Relaxed crystal structures

AgCuI2 (P-4m2), relaxed in r2SCAN+rVV10:
{"group": "P-4m2", "cell": {"a": 4.345, "c": 6.442}, "sites": [["Ag", "1a", 0, 0, 0], ["Cu", "1c", 0.5, 0.5, 0.5], ["I", "2g", 0, 0.5, 0.2771]]}

Cu2IBr (P-4m2), relaxed in r2SCAN+rVV10:
{"group": "P-4m2", "cell": {"a": 4.131, "c": 5.732}, "sites": [["Br", "1a", 0, 0, 0], ["I", "1c", 0.5, 0.5, 0.5], ["Cu", "2g", 0, 0.5, 0.2356]]}

AuInSe2 (P-4m2), relaxed in r2SCAN+rVV10:
{"group": "P-4m2", "cell": {"a": 4.237, "c": 6.061}, "sites": [["Au", "1a", 0, 0, 0], ["In", "1c", 0.5, 0.5, 0.5], ["Se", "2g", 0, 0.5, 0.2449]]}

AgCuBr2 (P-4m2), relaxed in r2SCAN+rVV10:
{"group": "P-4m2", "cell": {"a": 4.032, "c": 6.277}, "sites": [["Ag", "1a", 0, 0, 0], ["Cu", "1c", 0.5, 0.5, 0.5], ["Br", "2g", 0, 0.5, 0.2823]]}

AgBr (F-43m), relaxed in r2SCAN+rVV10:
{"group": "F-43m", "cell": {"a": 6.193}, "sites": [["Ag", "4a", 0, 0, 0], ["Br", "4c", 0.25, 0.25, 0.25]]}

Cu2BrCl (P-4m2), relaxed in r2SCAN+rVV10:
{"group": "P-4m2", "cell": {"a": 3.875, "c": 5.448}, "sites": [["Br", "1a", 0, 0, 0], ["Cl", "1c", 0.5, 0.5, 0.5], ["Cu", "2g", 0, 0.5, 0.272]]}

Cu2ICl (P-4m2), relaxed in r2SCAN+rVV10:
{"group": "P-4m2", "cell": {"a": 4.063, "c": 5.492}, "sites": [["I", "1a", 0, 0, 0], ["Cl", "1c", 0.5, 0.5, 0.5], ["Cu", "2g", 0, 0.5, 0.2857]]}
